Relaxed surfaces of PrZn3P3 (P63/mmc)

Miller indices refer to the conventional cell with roughly a = 4.0 Å, c = 19.9 Å. A slab's termination, or an adsorbate's site, needn't be the most stable one. Unless it was free, the lattice is the bulk crystal's, which may come from another functional.

A (10-10) slab (18 P, 6 Pr and 18 Zn atoms), relaxed in r2SCAN:
42
Lattice="4.0313 0 0 0 20.1094 0 0 0 27.1973" pbc="T T F"
P 2.016 15.082 7.469
Zn 2.016 12.993 8.457
Zn 2.016 17.171 8.457
Zn 0 15.082 8.728
P 0 11.797 8.937
P 0 18.367 8.937
Pr 2.016 10.086 10.13
Pr 2.016 20.078 10.13
P 0 15.082 11.132
P 0 1.82 11.24
P 0 8.235 11.24
Zn 0 12.653 11.244
Zn 0 17.511 11.244
Zn 0 5.027 11.656
Zn 2.016 15.082 12.259
Zn 2.016 2.536 12.405
Zn 2.016 7.519 12.405
P 2.016 11.84 12.409
P 2.016 18.324 12.409
P 2.016 5.027 12.563
Pr 0 0 13.599
Pr 0 10.055 13.599
P 2.016 15.082 14.634
P 2.016 1.786 14.789
P 2.016 8.269 14.789
Zn 2.016 12.591 14.792
Zn 2.016 17.574 14.792
Zn 2.016 5.027 14.938
Zn 0 15.082 15.542
Zn 0 2.598 15.954
Zn 0 7.457 15.954
P 0 11.875 15.957
P 0 18.289 15.957
P 0 5.027 16.065
Pr 2.016 0.031 17.067
Pr 2.016 10.023 17.067
P 0 1.742 18.26
P 0 8.313 18.26
Zn 0 5.027 18.47
Zn 2.016 2.938 18.74
Zn 2.016 7.117 18.74
P 2.016 5.027 19.729

A (20-21) slab (36 P, 12 Pr and 36 Zn atoms), relaxed in r2SCAN with the first 37 atoms held:
84
Lattice="4.0313 0 0 2.0156 40.37 0 0 0 28.438" pbc="T T F"
Zn 2.016 6.894 11.963
P 4.031 21.425 12.056
P 2.016 11.308 12.346
Zn 4.031 24.64 12.335
Pr 2.016 39.766 12.48
Zn 2.016 14.522 12.625
P 4.031 27.855 12.614
P 2.016 17.737 12.904
Zn 4.031 32.268 12.997
P 4.031 34.657 13.205
Pr 4.031 9.413 13.349
Zn 2.016 22.151 13.287
Zn 4.031 37.046 13.412
P 2.016 24.539 13.494
Zn 2.016 26.928 13.702
P 2.016 1.089 13.795
Zn 2.016 4.304 14.074
P 2.016 31.342 14.085
Pr 4.031 19.43 14.219
P 2.016 7.519 14.353
Zn 2.016 34.556 14.364
P 2.016 37.771 14.643
Zn 2.016 11.932 14.736
P 2.016 14.321 14.944
Zn 4.031 1.815 15.026
Pr 4.031 29.447 15.089
P 4.031 4.203 15.233
Zn 2.016 16.71 15.151
Zn 4.031 6.592 15.441
P 2.016 21.123 15.534
P 4.031 11.006 15.824
Zn 2.016 24.338 15.813
Pr 4.031 39.464 15.958
Zn 4.031 14.22 16.103
P 2.016 27.553 16.092
P 4.031 17.435 16.382
Zn 2.016 31.966 16.475
P 2.016 14.932 7.808
Zn 2.016 12.762 8.523
P 4.031 11.524 8.873
Zn 2.016 16.972 8.893
Zn 4.031 14.87 9.082
Pr 4.031 40.138 9.084
P 4.031 18.101 9.442
P 2.016 34.928 9.484
Pr 2.016 9.776 9.921
P 4.031 1.287 10.178
Zn 2.016 32.739 10.23
Zn 2.016 36.923 10.529
P 4.031 31.567 10.603
P 4.031 7.729 10.791
Pr 2.016 19.718 10.802
Zn 4.031 34.74 10.815
P 4.031 38.122 11.021
Zn 4.031 5.297 11.068
Zn 4.031 12.214 11.245
Zn 2.016 2.017 11.536
P 4.031 14.611 11.487
P 2.016 4.396 11.662
Zn 4.031 17.059 11.669
Pr 2.016 29.76 11.688
P 2.016 34.278 16.673
Pr 2.016 9.072 16.781
Zn 4.031 21.825 16.784
P 4.031 24.227 16.941
Zn 2.016 36.994 16.963
P 4.031 0.816 17.19
Zn 4.031 26.682 17.196
Zn 4.031 35.221 17.352
P 4.031 30.973 17.529
Zn 4.031 3.939 17.648
Pr 2.016 19.178 17.654
Zn 2.016 1.896 17.792
P 4.031 7.289 17.797
P 4.031 37.449 18.083
Zn 2.016 6.052 18.17
Pr 2.016 29.174 18.511
P 2.016 3.905 18.935
P 4.031 20.745 18.995
Zn 4.031 24.095 19.353
Zn 2.016 21.893 19.559
P 4.031 27.304 19.559
Zn 2.016 26.117 19.922
P 2.016 23.914 20.626

A (10-11) slab (18 P, 6 Pr and 18 Zn atoms), relaxed in r2SCAN with the first 17 atoms held:
42
Lattice="4.0313 0 0 2.0156 20.4102 0 0 0 26.1262" pbc="T T F"
Zn 4.031 11.701 11.22
Pr 2.016 19.216 11.343
Zn 2.016 6.32 11.467
P 4.031 14.064 11.63
Zn 4.031 16.426 12.04
P 2.016 10.685 12.224
P 2.016 0.38 12.798
Zn 2.016 13.864 12.776
Pr 4.031 8.712 13.063
Zn 2.016 3.56 13.35
P 2.016 17.044 13.328
P 2.016 6.739 13.902
Zn 4.031 0.998 14.086
P 4.031 3.361 14.496
Zn 2.016 11.104 14.659
Pr 4.031 18.619 14.783
Zn 4.031 5.723 14.906
P 2.016 14.626 7.94
Pr 4.031 19.872 7.988
Zn 2.016 12.401 8.51
P 4.031 11.176 8.771
P 4.031 0.87 9.208
Zn 2.016 16.538 9.156
Zn 4.031 14.377 9.264
Pr 2.016 9.343 9.695
P 4.031 17.681 9.741
P 4.031 7.219 10.334
Zn 4.031 4.796 10.43
Zn 2.016 1.503 10.629
P 2.016 3.841 10.954
P 2.016 13.381 15.048
P 4.031 9.998 15.593
Zn 2.016 16.089 15.587
Zn 4.031 14.268 15.798
P 2.016 20.214 16.152
Pr 2.016 8.119 16.45
P 4.031 16.414 16.735
Zn 2.016 0.837 16.853
Zn 4.031 2.942 16.869
P 4.031 6.189 17.309
Zn 2.016 4.955 17.587
P 2.016 2.73 18.161
